Relaxed structures from a DFT study of an adlayer of NH2 on Rh(211)

They can include metastable forms and reference structures, such as a clean host or a free molecule. Learned potentials proposed many of the starting structures, and made any amorphous part.

A slab (H2NRh72), relaxed in rev-vdW-DF2 with the first 36 atoms held:
75
Lattice="10.4379 0 0 -2.0876 10.227 0 0 0 25" pbc="T T F"
Rh 9.394 0.852 6
Rh 7.307 2.557 6
Rh 5.219 4.261 6
Rh 3.131 5.966 6
Rh 1.044 7.67 6
Rh -1.044 9.375 6
Rh 3.479 0 6.778
Rh 1.392 1.704 6.778
Rh -0.696 3.409 6.778
Rh 7.654 5.114 6.778
Rh 5.567 6.818 6.778
Rh 3.479 8.523 6.778
Rh 5.915 0.852 7.556
Rh 3.827 2.557 7.556
Rh 1.74 4.261 7.556
Rh -0.348 5.966 7.556
Rh 8.002 7.67 7.556
Rh 5.915 9.375 7.556
Rh 0 0 8.334
Rh 8.35 1.704 8.334
Rh 6.263 3.409 8.334
Rh 4.175 5.114 8.334
Rh 2.088 6.818 8.334
Rh 0 8.523 8.334
Rh 2.436 0.852 9.112
Rh 0.348 2.557 9.112
Rh 8.698 4.261 9.112
Rh 6.611 5.966 9.112
Rh 4.523 7.67 9.112
Rh 2.436 9.375 9.112
Rh 6.959 0 9.89
Rh 4.871 1.704 9.89
Rh 2.783 3.409 9.89
Rh 0.696 5.114 9.89
Rh -1.392 6.818 9.89
Rh 6.959 8.523 9.89
Rh 9.379 0.841 10.656
Rh 7.294 2.541 10.656
Rh 5.207 4.247 10.657
Rh 3.119 5.951 10.656
Rh 1.036 7.653 10.656
Rh -1.053 9.364 10.654
Rh 1.37 1.684 11.399
Rh 9.721 3.391 11.398
Rh 7.636 5.09 11.397
Rh 5.548 6.795 11.397
Rh 3.466 8.498 11.398
Rh 1.376 10.202 11.399
Rh 5.923 0.844 12.181
Rh 3.826 2.555 12.179
Rh 1.73 4.268 12.181
Rh -0.36 5.977 12.196
Rh 8.002 7.67 12.174
Rh 5.928 9.365 12.196
Rh -0.001 0.002 13.03
Rh 8.352 1.706 13.04
Rh 6.261 3.405 13.044
Rh 4.172 5.11 13.044
Rh 2.089 6.82 13.04
Rh 0.003 8.522 13.03
Rh 2.433 0.849 13.696
Rh 0.342 2.551 13.696
Rh 8.688 4.253 13.696
Rh 6.584 5.933 13.686
Rh 4.517 7.658 13.695
Rh 2.431 9.367 13.696
Rh 4.84 1.658 14.415
Rh 2.744 3.369 14.415
Rh 0.654 5.077 14.416
Rh 4.844 10.179 14.416
Rh 9.02 6.791 14.468
Rh 6.937 8.491 14.468
N 8.167 7.872 15.99
H -1.677 8.6 16.399
H 7.721 7.326 16.732

A slab (H2NRh72), relaxed in rev-vdW-DF2 with the first 36 atoms held:
75
Lattice="10.4379 0 0 -2.0876 10.227 0 0 0 25" pbc="T T F"
Rh 9.394 0.852 6
Rh 7.307 2.557 6
Rh 5.219 4.261 6
Rh 3.131 5.966 6
Rh 1.044 7.67 6
Rh -1.044 9.375 6
Rh 3.479 0 6.778
Rh 1.392 1.704 6.778
Rh -0.696 3.409 6.778
Rh 7.654 5.114 6.778
Rh 5.567 6.818 6.778
Rh 3.479 8.523 6.778
Rh 5.915 0.852 7.556
Rh 3.827 2.557 7.556
Rh 1.74 4.261 7.556
Rh -0.348 5.966 7.556
Rh 8.002 7.67 7.556
Rh 5.915 9.375 7.556
Rh 0 0 8.334
Rh 8.35 1.704 8.334
Rh 6.263 3.409 8.334
Rh 4.175 5.114 8.334
Rh 2.088 6.818 8.334
Rh 0 8.523 8.334
Rh 2.436 0.852 9.112
Rh 0.348 2.557 9.112
Rh 8.698 4.261 9.112
Rh 6.611 5.966 9.112
Rh 4.523 7.67 9.112
Rh 2.436 9.375 9.112
Rh 6.959 0 9.89
Rh 4.871 1.704 9.89
Rh 2.783 3.409 9.89
Rh 0.696 5.114 9.89
Rh -1.392 6.818 9.89
Rh 6.959 8.523 9.89
Rh 9.384 0.843 10.646
Rh 3.125 5.955 10.646
Rh 7.292 2.542 10.656
Rh 5.207 4.245 10.656
Rh 1.023 7.656 10.669
Rh -1.054 9.352 10.669
Rh 1.373 1.679 11.391
Rh 9.723 3.388 11.397
Rh 7.632 5.087 11.4
Rh 5.55 6.795 11.397
Rh 3.458 8.499 11.392
Rh 1.36 10.189 11.412
Rh 5.912 0.853 12.174
Rh 3.829 2.555 12.174
Rh 1.742 4.263 12.171
Rh -0.348 5.957 12.175
Rh 7.993 7.668 12.175
Rh 5.916 9.377 12.171
Rh 10.434 0.01 13.026
Rh 8.352 1.692 13.029
Rh 6.266 3.413 13.035
Rh 4.163 5.113 13.029
Rh 2.098 6.816 13.026
Rh 0.026 8.555 13.176
Rh 2.437 0.889 13.7
Rh 0.334 2.546 13.693
Rh 8.692 4.245 13.701
Rh 6.596 5.957 13.701
Rh 4.516 7.654 13.693
Rh 2.472 9.384 13.7
Rh 4.85 1.679 14.417
Rh 2.749 3.38 14.414
Rh 0.669 5.046 14.406
Rh 8.982 6.739 14.435
Rh 6.898 8.483 14.406
Rh 4.849 10.188 14.414
N -0.252 8.213 15.182
H 0.595 7.92 15.68
H -0.707 8.984 15.683

A slab (H8N4Rh72), relaxed in rev-vdW-DF2 with the first 36 atoms held:
84
Lattice="10.4379 0 0 -2.0876 10.227 0 0 0 25" pbc="T T F"
Rh 9.394 0.852 6
Rh 7.307 2.557 6
Rh 5.219 4.261 6
Rh 3.131 5.966 6
Rh 1.044 7.67 6
Rh -1.044 9.375 6
Rh 3.479 0 6.778
Rh 1.392 1.704 6.778
Rh -0.696 3.409 6.778
Rh 7.654 5.114 6.778
Rh 5.567 6.818 6.778
Rh 3.479 8.523 6.778
Rh 5.915 0.852 7.556
Rh 3.827 2.557 7.556
Rh 1.74 4.261 7.556
Rh -0.348 5.966 7.556
Rh 8.002 7.67 7.556
Rh 5.915 9.375 7.556
Rh 0 0 8.334
Rh 8.35 1.704 8.334
Rh 6.263 3.409 8.334
Rh 4.175 5.114 8.334
Rh 2.088 6.818 8.334
Rh 0 8.523 8.334
Rh 2.436 0.852 9.112
Rh 0.348 2.557 9.112
Rh 8.698 4.261 9.112
Rh 6.611 5.966 9.112
Rh 4.523 7.67 9.112
Rh 2.436 9.375 9.112
Rh 6.959 0 9.89
Rh 4.871 1.704 9.89
Rh 2.783 3.409 9.89
Rh 0.696 5.114 9.89
Rh -1.392 6.818 9.89
Rh 6.959 8.523 9.89
Rh 7.292 2.542 10.65
Rh 5.204 4.243 10.647
Rh -1.059 9.357 10.646
Rh 9.382 0.835 10.651
Rh 3.119 5.948 10.651
Rh 1.029 7.655 10.65
Rh 1.379 1.688 11.405
Rh 9.726 3.39 11.409
Rh 7.638 5.094 11.407
Rh 5.554 6.802 11.405
Rh 3.463 8.504 11.409
Rh 1.375 10.208 11.407
Rh 5.926 0.847 12.203
Rh 3.837 2.566 12.21
Rh 1.733 4.27 12.209
Rh -0.336 5.96 12.204
Rh 8.012 7.68 12.21
Rh 5.909 9.384 12.209
Rh 0.01 0.004 13.017
Rh 8.358 1.715 13.023
Rh 6.262 3.41 13.021
Rh 4.186 5.117 13.018
Rh 2.096 6.827 13.023
Rh -0.002 8.523 13.021
Rh 2.425 0.847 13.694
Rh 0.327 2.535 13.698
Rh 8.685 4.232 13.69
Rh 6.601 5.961 13.695
Rh 4.502 7.648 13.697
Rh 2.421 9.345 13.69
Rh 4.821 1.677 14.453
Rh 2.787 3.361 14.46
Rh 8.997 6.791 14.453
Rh 6.963 8.475 14.461
Rh 6.975 0.04 14.589
Rh 0.714 5.155 14.591
N 2.271 4.695 15.89
N 6.452 9.818 15.884
H 9.209 0.362 15.982
H 2.941 5.465 15.998
N 5.884 1.041 16.056
N -0.372 6.165 16.055
H 6.423 1.744 16.569
H 0.17 6.873 16.56
H 5.395 0.431 16.716
H -0.857 5.56 16.722
H 1.986 4.349 16.81
H 6.172 9.479 16.809

A slab (H8N4Rh72), relaxed in rev-vdW-DF2 with the first 36 atoms held:
84
Lattice="10.4379 0 0 -2.0876 10.227 0 0 0 25" pbc="T T F"
Rh 9.394 0.852 6
Rh 7.307 2.557 6
Rh 5.219 4.261 6
Rh 3.131 5.966 6
Rh 1.044 7.67 6
Rh -1.044 9.375 6
Rh 3.479 0 6.778
Rh 1.392 1.704 6.778
Rh -0.696 3.409 6.778
Rh 7.654 5.114 6.778
Rh 5.567 6.818 6.778
Rh 3.479 8.523 6.778
Rh 5.915 0.852 7.556
Rh 3.827 2.557 7.556
Rh 1.74 4.261 7.556
Rh -0.348 5.966 7.556
Rh 8.002 7.67 7.556
Rh 5.915 9.375 7.556
Rh 0 0 8.334
Rh 8.35 1.704 8.334
Rh 6.263 3.409 8.334
Rh 4.175 5.114 8.334
Rh 2.088 6.818 8.334
Rh 0 8.523 8.334
Rh 2.436 0.852 9.112
Rh 0.348 2.557 9.112
Rh 8.698 4.261 9.112
Rh 6.611 5.966 9.112
Rh 4.523 7.67 9.112
Rh 2.436 9.375 9.112
Rh 6.959 0 9.89
Rh 4.871 1.704 9.89
Rh 2.783 3.409 9.89
Rh 0.696 5.114 9.89
Rh -1.392 6.818 9.89
Rh 6.959 8.523 9.89
Rh 7.294 2.542 10.649
Rh 3.121 5.945 10.642
Rh -1.062 9.36 10.642
Rh 9.379 0.836 10.656
Rh 5.206 4.243 10.656
Rh 1.029 7.652 10.653
Rh 1.372 1.688 11.407
Rh 9.728 3.396 11.406
Rh 7.645 5.097 11.406
Rh 5.554 6.795 11.407
Rh 3.466 8.503 11.405
Rh 1.375 10.21 11.405
Rh 5.918 0.855 12.181
Rh 3.831 2.563 12.214
Rh 1.732 4.271 12.198
Rh 8.014 7.665 12.198
Rh 5.92 9.38 12.214
Rh -0.345 5.969 12.254
Rh 8.357 1.71 13.037
Rh 6.266 3.416 13.037
Rh 4.168 5.113 13.021
Rh 2.103 6.824 12.999
Rh 0.002 8.539 12.999
Rh -2.086 10.219 13.021
Rh 2.434 0.841 13.694
Rh 0.321 2.538 13.683
Rh 8.68 4.238 13.699
Rh 6.597 5.935 13.683
Rh 4.512 7.666 13.694
Rh 2.416 9.351 13.693
Rh 4.848 1.69 14.475
Rh 2.764 3.352 14.453
Rh 6.907 8.492 14.453
Rh 4.861 10.201 14.475
Rh 0.746 5.116 14.586
Rh -1.4 6.867 14.586
H 0.909 7.507 15.617
N 0.263 6.715 15.748
N 6.115 1.098 15.983
N 1.857 4.177 16.073
N 7.894 7.763 16.073
H 6.718 1.837 16.356
H 5.686 0.572 16.749
H 1.329 3.531 16.665
H 2.419 4.804 16.656
H 0.119 6.539 16.749
H 7.365 7.116 16.662
H 8.395 8.437 16.659

A slab (H8N4Rh72), relaxed in rev-vdW-DF2 with the first 36 atoms held:
84
Lattice="10.4379 0 0 -2.0876 10.227 0 0 0 25" pbc="T T F"
Rh 9.394 0.852 6
Rh 7.307 2.557 6
Rh 5.219 4.261 6
Rh 3.131 5.966 6
Rh 1.044 7.67 6
Rh -1.044 9.375 6
Rh 3.479 0 6.778
Rh 1.392 1.704 6.778
Rh -0.696 3.409 6.778
Rh 7.654 5.114 6.778
Rh 5.567 6.818 6.778
Rh 3.479 8.523 6.778
Rh 5.915 0.852 7.556
Rh 3.827 2.557 7.556
Rh 1.74 4.261 7.556
Rh -0.348 5.966 7.556
Rh 8.002 7.67 7.556
Rh 5.915 9.375 7.556
Rh 0 0 8.334
Rh 8.35 1.704 8.334
Rh 6.263 3.409 8.334
Rh 4.175 5.114 8.334
Rh 2.088 6.818 8.334
Rh 0 8.523 8.334
Rh 2.436 0.852 9.112
Rh 0.348 2.557 9.112
Rh 8.698 4.261 9.112
Rh 6.611 5.966 9.112
Rh 4.523 7.67 9.112
Rh 2.436 9.375 9.112
Rh 6.959 0 9.89
Rh 4.871 1.704 9.89
Rh 2.783 3.409 9.89
Rh 0.696 5.114 9.89
Rh -1.392 6.818 9.89
Rh 6.959 8.523 9.89
Rh 7.291 2.543 10.649
Rh 3.121 5.947 10.649
Rh -1.059 9.357 10.64
Rh 9.38 0.836 10.653
Rh 5.204 4.243 10.654
Rh 1.03 7.654 10.653
Rh 1.376 1.686 11.406
Rh 9.727 3.39 11.409
Rh 7.64 5.097 11.406
Rh 5.554 6.8 11.406
Rh 3.464 8.504 11.409
Rh 1.377 10.208 11.406
Rh 5.921 0.851 12.204
Rh 3.833 2.564 12.214
Rh 1.737 4.268 12.204
Rh -0.333 5.958 12.21
Rh 8.011 7.681 12.203
Rh 5.904 9.388 12.21
Rh 8.354 1.718 13.023
Rh 6.266 3.415 13.027
Rh 4.181 5.117 13.027
Rh 2.1 6.824 13.023
Rh -0.003 8.528 13.012
Rh -2.082 10.225 13.012
Rh 2.425 0.84 13.691
Rh 0.322 2.538 13.69
Rh 8.68 4.238 13.698
Rh 6.608 5.962 13.697
Rh 4.504 7.648 13.698
Rh 2.422 9.346 13.69
Rh 4.821 1.681 14.454
Rh 2.77 3.355 14.454
Rh 8.999 6.813 14.461
Rh 6.963 8.476 14.461
Rh 6.976 0.04 14.589
Rh 0.731 5.138 14.589
N -0.022 6.58 15.884
N 6.451 9.817 15.884
H 9.206 0.363 15.984
H 0.602 7.389 15.982
N 5.878 1.034 16.057
N 1.925 4.262 16.057
H 6.414 1.736 16.576
H 2.506 4.927 16.576
H 5.389 0.418 16.712
H 1.419 3.66 16.712
H -0.301 6.237 16.807
H 6.17 9.474 16.807

A slab (H8N4Rh72), relaxed in rev-vdW-DF2 with the first 36 atoms held:
84
Lattice="10.4379 0 0 -2.0876 10.227 0 0 0 25" pbc="T T F"
Rh 9.394 0.852 6
Rh 7.307 2.557 6
Rh 5.219 4.261 6
Rh 3.131 5.966 6
Rh 1.044 7.67 6
Rh -1.044 9.375 6
Rh 3.479 0 6.778
Rh 1.392 1.704 6.778
Rh -0.696 3.409 6.778
Rh 7.654 5.114 6.778
Rh 5.567 6.818 6.778
Rh 3.479 8.523 6.778
Rh 5.915 0.852 7.556
Rh 3.827 2.557 7.556
Rh 1.74 4.261 7.556
Rh -0.348 5.966 7.556
Rh 8.002 7.67 7.556
Rh 5.915 9.375 7.556
Rh 0 0 8.334
Rh 8.35 1.704 8.334
Rh 6.263 3.409 8.334
Rh 4.175 5.114 8.334
Rh 2.088 6.818 8.334
Rh 0 8.523 8.334
Rh 2.436 0.852 9.112
Rh 0.348 2.557 9.112
Rh 8.698 4.261 9.112
Rh 6.611 5.966 9.112
Rh 4.523 7.67 9.112
Rh 2.436 9.375 9.112
Rh 6.959 0 9.89
Rh 4.871 1.704 9.89
Rh 2.783 3.409 9.89
Rh 0.696 5.114 9.89
Rh -1.392 6.818 9.89
Rh 6.959 8.523 9.89
Rh 7.294 2.541 10.645
Rh 3.117 5.948 10.646
Rh -1.058 9.357 10.646
Rh 9.381 0.834 10.652
Rh 5.204 4.245 10.652
Rh 1.031 7.654 10.651
Rh 1.38 1.687 11.403
Rh 9.728 3.386 11.406
Rh 7.635 5.096 11.406
Rh 5.552 6.803 11.403
Rh 3.463 8.504 11.405
Rh 1.377 10.207 11.405
Rh 5.914 0.852 12.225
Rh 3.841 2.55 12.211
Rh 1.746 4.267 12.206
Rh -0.347 5.967 12.18
Rh 8.007 7.677 12.206
Rh 5.905 9.387 12.211
Rh 0.007 0.005 13.013
Rh 8.347 1.711 13.009
Rh 6.269 3.407 13.008
Rh 4.178 5.122 13.012
Rh 2.092 6.814 13.032
Rh -0.005 8.526 13.032
Rh 2.41 0.824 13.694
Rh 0.344 2.553 13.696
Rh 8.674 4.232 13.692
Rh 6.607 5.961 13.696
Rh 4.5 7.64 13.694
Rh 2.411 9.345 13.671
Rh 2.736 3.409 14.459
Rh 0.679 5.083 14.473
Rh 9.02 6.795 14.473
Rh 6.968 8.476 14.459
Rh 6.976 0.011 14.581
Rh 4.879 1.724 14.581
N 4.21 3.226 15.838
N 6.492 9.88 15.84
H 9.246 0.433 15.874
H 4.84 4.036 15.868
N -0.142 6.217 15.978
N 5.753 0.655 16.087
H 0.463 6.958 16.343
H 3.072 10.155 16.497
H -0.567 5.698 16.75
H 6.197 1.198 16.835
H 3.959 2.938 16.788
H 6.257 9.574 16.789

A slab (H12N6Rh72), relaxed in rev-vdW-DF2 with the first 36 atoms held:
90
Lattice="10.4379 0 0 -2.0876 10.227 0 0 0 25" pbc="T T F"
Rh 9.394 0.852 6
Rh 7.307 2.557 6
Rh 5.219 4.261 6
Rh 3.131 5.966 6
Rh 1.044 7.67 6
Rh -1.044 9.375 6
Rh 3.479 0 6.778
Rh 1.392 1.704 6.778
Rh -0.696 3.409 6.778
Rh 7.654 5.114 6.778
Rh 5.567 6.818 6.778
Rh 3.479 8.523 6.778
Rh 5.915 0.852 7.556
Rh 3.827 2.557 7.556
Rh 1.74 4.261 7.556
Rh -0.348 5.966 7.556
Rh 8.002 7.67 7.556
Rh 5.915 9.375 7.556
Rh 0 0 8.334
Rh 8.35 1.704 8.334
Rh 6.263 3.409 8.334
Rh 4.175 5.114 8.334
Rh 2.088 6.818 8.334
Rh 0 8.523 8.334
Rh 2.436 0.852 9.112
Rh 0.348 2.557 9.112
Rh 8.698 4.261 9.112
Rh 6.611 5.966 9.112
Rh 4.523 7.67 9.112
Rh 2.436 9.375 9.112
Rh 6.959 0 9.89
Rh 4.871 1.704 9.89
Rh 2.783 3.409 9.89
Rh 0.696 5.114 9.89
Rh -1.392 6.818 9.89
Rh 6.959 8.523 9.89
Rh 7.291 2.538 10.629
Rh 3.116 5.947 10.629
Rh -1.059 9.356 10.629
Rh 9.378 0.832 10.653
Rh 5.203 4.241 10.653
Rh 1.028 7.65 10.653
Rh 1.381 1.692 11.403
Rh 9.732 3.396 11.403
Rh 7.643 5.101 11.403
Rh 5.557 6.805 11.403
Rh 3.468 8.51 11.403
Rh 1.381 10.214 11.403
Rh 5.918 0.856 12.205
Rh 3.833 2.564 12.25
Rh 1.742 4.265 12.205
Rh -0.342 5.973 12.25
Rh 8.005 7.674 12.205
Rh 5.921 9.382 12.25
Rh 8.343 1.723 12.99
Rh 6.282 3.405 12.99
Rh 4.168 5.132 12.99
Rh 2.107 6.814 12.99
Rh -0.007 8.541 12.99
Rh -2.068 10.224 12.99
Rh 2.412 0.823 13.69
Rh 0.328 2.532 13.66
Rh 8.675 4.232 13.69
Rh 6.59 5.941 13.66
Rh 4.499 7.641 13.69
Rh 2.415 9.35 13.66
Rh 6.952 0.018 14.563
Rh 4.89 1.701 14.563
Rh 2.777 3.427 14.563
Rh 0.715 5.11 14.563
Rh 9.039 6.836 14.563
Rh 6.978 8.519 14.563
H 9.271 0.701 15.559
H 5.096 4.111 15.56
H 0.92 7.519 15.56
N 4.453 3.323 15.72
N 0.277 6.731 15.72
N 6.54 10.141 15.72
N 5.725 0.621 16.093
N 1.55 4.029 16.093
N 7.812 7.438 16.093
H 0.953 3.297 16.486
H 7.215 6.706 16.486
H 3.04 10.116 16.486
H 4.32 3.161 16.724
H 0.145 6.569 16.724
H 6.407 9.979 16.724
H 6.162 1.156 16.851
H 1.987 4.564 16.851
H 8.249 7.973 16.851

A slab (H12N6Rh72), relaxed in rev-vdW-DF2 with the first 36 atoms held:
90
Lattice="10.4379 0 0 -2.0876 10.227 0 0 0 25" pbc="T T F"
Rh 9.394 0.852 6
Rh 7.307 2.557 6
Rh 5.219 4.261 6
Rh 3.131 5.966 6
Rh 1.044 7.67 6
Rh -1.044 9.375 6
Rh 3.479 0 6.778
Rh 1.392 1.704 6.778
Rh -0.696 3.409 6.778
Rh 7.654 5.114 6.778
Rh 5.567 6.818 6.778
Rh 3.479 8.523 6.778
Rh 5.915 0.852 7.556
Rh 3.827 2.557 7.556
Rh 1.74 4.261 7.556
Rh -0.348 5.966 7.556
Rh 8.002 7.67 7.556
Rh 5.915 9.375 7.556
Rh 0 0 8.334
Rh 8.35 1.704 8.334
Rh 6.263 3.409 8.334
Rh 4.175 5.114 8.334
Rh 2.088 6.818 8.334
Rh 0 8.523 8.334
Rh 2.436 0.852 9.112
Rh 0.348 2.557 9.112
Rh 8.698 4.261 9.112
Rh 6.611 5.966 9.112
Rh 4.523 7.67 9.112
Rh 2.436 9.375 9.112
Rh 6.959 0 9.89
Rh 4.871 1.704 9.89
Rh 2.783 3.409 9.89
Rh 0.696 5.114 9.89
Rh -1.392 6.818 9.89
Rh 6.959 8.523 9.89
Rh 9.377 0.832 10.639
Rh 7.29 2.535 10.639
Rh 5.202 4.24 10.636
Rh 3.114 5.945 10.639
Rh 1.027 7.649 10.639
Rh -1.061 9.354 10.636
Rh 1.373 1.689 11.404
Rh 9.731 3.396 11.408
Rh 7.643 5.092 11.404
Rh 5.548 6.802 11.404
Rh 3.469 8.509 11.408
Rh 1.38 10.205 11.404
Rh 5.92 0.85 12.234
Rh 3.828 2.558 12.207
Rh 1.737 4.266 12.235
Rh -0.343 5.964 12.234
Rh 8.003 7.671 12.207
Rh 5.912 9.38 12.235
Rh 8.368 1.727 12.99
Rh 6.258 3.404 12.987
Rh 4.171 5.108 12.986
Rh 2.105 6.84 12.99
Rh -0.005 8.517 12.987
Rh 8.346 10.222 12.986
Rh 2.403 0.813 13.647
Rh 6.579 5.926 13.647
Rh 0.322 2.538 13.692
Rh 8.685 4.232 13.692
Rh 4.497 7.651 13.692
Rh 2.422 9.345 13.692
Rh 7.043 0.102 14.6
Rh 4.828 1.692 14.553
Rh 2.78 3.365 14.553
Rh 0.78 5.215 14.6
Rh 9.003 6.806 14.553
Rh 6.955 8.479 14.553
H 9.342 0.592 15.689
H 7.058 2.448 15.701
H 3.079 5.705 15.689
H 0.796 7.562 15.7
N 6.427 1.64 15.79
N 2.414 4.926 15.786
N 0.165 6.754 15.79
N 6.589 10.039 15.786
N 3.545 2.212 16.069
N 7.72 7.325 16.069
H 2.932 1.462 16.4
H 7.107 6.574 16.4
H 6.247 1.436 16.78
H 2.255 4.713 16.777
H -0.016 6.551 16.779
H 6.43 9.827 16.777
H 3.951 2.709 16.869
H 8.126 7.822 16.87

A slab (H12N6Rh72), relaxed in rev-vdW-DF2 with the first 36 atoms held:
90
Lattice="10.4379 0 0 -2.0876 10.227 0 0 0 25" pbc="T T F"
Rh 9.394 0.852 6
Rh 7.307 2.557 6
Rh 5.219 4.261 6
Rh 3.131 5.966 6
Rh 1.044 7.67 6
Rh -1.044 9.375 6
Rh 3.479 0 6.778
Rh 1.392 1.704 6.778
Rh -0.696 3.409 6.778
Rh 7.654 5.114 6.778
Rh 5.567 6.818 6.778
Rh 3.479 8.523 6.778
Rh 5.915 0.852 7.556
Rh 3.827 2.557 7.556
Rh 1.74 4.261 7.556
Rh -0.348 5.966 7.556
Rh 8.002 7.67 7.556
Rh 5.915 9.375 7.556
Rh 0 0 8.334
Rh 8.35 1.704 8.334
Rh 6.263 3.409 8.334
Rh 4.175 5.114 8.334
Rh 2.088 6.818 8.334
Rh 0 8.523 8.334
Rh 2.436 0.852 9.112
Rh 0.348 2.557 9.112
Rh 8.698 4.261 9.112
Rh 6.611 5.966 9.112
Rh 4.523 7.67 9.112
Rh 2.436 9.375 9.112
Rh 6.959 0 9.89
Rh 4.871 1.704 9.89
Rh 2.783 3.409 9.89
Rh 0.696 5.114 9.89
Rh -1.392 6.818 9.89
Rh 6.959 8.523 9.89
Rh 9.389 0.837 10.636
Rh 7.295 2.546 10.649
Rh 5.204 4.25 10.634
Rh 3.119 5.948 10.647
Rh 1.027 7.658 10.634
Rh -1.054 9.357 10.652
Rh 1.388 1.686 11.407
Rh 9.736 3.397 11.402
Rh 7.635 5.101 11.409
Rh 5.532 6.817 11.448
Rh 3.47 8.515 11.413
Rh 1.395 10.205 11.434
Rh 5.926 0.854 12.249
Rh 3.834 2.556 12.214
Rh -0.341 5.962 12.192
Rh 8.007 7.678 12.211
Rh 5.908 9.378 12.199
Rh 1.744 4.262 12.253
Rh 2.069 6.808 12.937
Rh 10.435 0.008 13.024
Rh 8.381 1.731 12.986
Rh 6.254 3.428 12.984
Rh 4.184 5.099 12.993
Rh -0.008 8.52 13.021
Rh 2.42 0.821 13.66
Rh 0.327 2.532 13.696
Rh 8.691 4.241 13.681
Rh 6.593 5.971 13.694
Rh 4.457 7.648 13.798
Rh 2.403 9.334 13.762
Rh 8.999 6.79 14.457
Rh 6.979 8.482 14.454
Rh 7.119 0.121 14.572
Rh 4.882 1.737 14.572
Rh 2.79 3.381 14.571
Rh 0.7 5.166 14.585
N 3.128 8.196 15.332
H 7.161 2.516 15.583
H 2.424 7.518 15.642
N 6.551 1.7 15.732
H 3.107 5.679 15.651
N 2.365 4.976 15.764
N 3.62 2.28 16.092
N -0.491 6.005 16.078
H 3.478 8.727 16.136
N 6.223 9.48 16.052
H 3.025 1.53 16.456
H 6.849 10.141 16.519
H -1.035 5.327 16.618
H 6.429 1.532 16.737
H -0.024 6.655 16.718
H 2.214 4.775 16.759
H 5.762 8.891 16.753
H 4.028 2.808 16.871

A slab (H12N6Rh72), relaxed in rev-vdW-DF2 with the first 36 atoms held:
90
Lattice="10.4379 0 0 -2.0876 10.227 0 0 0 25" pbc="T T F"
Rh 9.394 0.852 6
Rh 7.307 2.557 6
Rh 5.219 4.261 6
Rh 3.131 5.966 6
Rh 1.044 7.67 6
Rh -1.044 9.375 6
Rh 3.479 0 6.778
Rh 1.392 1.704 6.778
Rh -0.696 3.409 6.778
Rh 7.654 5.114 6.778
Rh 5.567 6.818 6.778
Rh 3.479 8.523 6.778
Rh 5.915 0.852 7.556
Rh 3.827 2.557 7.556
Rh 1.74 4.261 7.556
Rh -0.348 5.966 7.556
Rh 8.002 7.67 7.556
Rh 5.915 9.375 7.556
Rh 0 0 8.334
Rh 8.35 1.704 8.334
Rh 6.263 3.409 8.334
Rh 4.175 5.114 8.334
Rh 2.088 6.818 8.334
Rh 0 8.523 8.334
Rh 2.436 0.852 9.112
Rh 0.348 2.557 9.112
Rh 8.698 4.261 9.112
Rh 6.611 5.966 9.112
Rh 4.523 7.67 9.112
Rh 2.436 9.375 9.112
Rh 6.959 0 9.89
Rh 4.871 1.704 9.89
Rh 2.783 3.409 9.89
Rh 0.696 5.114 9.89
Rh -1.392 6.818 9.89
Rh 6.959 8.523 9.89
Rh 7.294 2.539 10.634
Rh 5.204 4.252 10.635
Rh -1.055 9.365 10.63
Rh 9.38 0.835 10.651
Rh 3.103 5.955 10.659
Rh 1.031 7.643 10.671
Rh 1.366 1.704 11.44
Rh 9.731 3.389 11.414
Rh 7.642 5.103 11.395
Rh 5.547 6.811 11.397
Rh 3.463 8.503 11.412
Rh 1.378 10.208 11.396
Rh 5.924 0.853 12.213
Rh 3.851 2.546 12.2
Rh 1.751 4.25 12.196
Rh -0.351 5.974 12.222
Rh 7.994 7.689 12.193
Rh 5.922 9.383 12.252
Rh 8.338 1.718 12.975
Rh 6.258 3.404 12.98
Rh 4.183 5.137 12.99
Rh -0.007 8.535 13.009
Rh -2.066 10.226 12.98
Rh 2.093 6.838 13.156
Rh 2.42 0.825 13.694
Rh 8.648 4.272 13.652
Rh 6.575 5.943 13.675
Rh 4.536 7.659 13.698
Rh 2.422 9.392 13.667
Rh 0.337 2.526 13.79
Rh 2.833 3.403 14.437
Rh 8.987 6.776 14.438
Rh 6.979 0.027 14.575
Rh 4.9 1.73 14.585
Rh 0.673 5.006 14.564
Rh 7.012 8.534 14.588
N 1.819 6.577 15.172
H 9.307 0.713 15.563
H 1.348 7.378 15.605
N 0.09 3.357 15.679
H 2.694 6.364 15.661
N 6.566 10.162 15.73
N 4.323 3.288 15.817
H 4.973 4.083 15.783
N 5.752 0.645 16.097
H 9.582 3.383 16.072
N 8.078 7.566 16.085
H 0.752 3.023 16.384
H 3.063 10.144 16.492
H 7.53 6.915 16.651
H 8.622 8.182 16.696
H 6.445 10.001 16.736
H 4.117 3.038 16.789
H 6.181 1.186 16.856
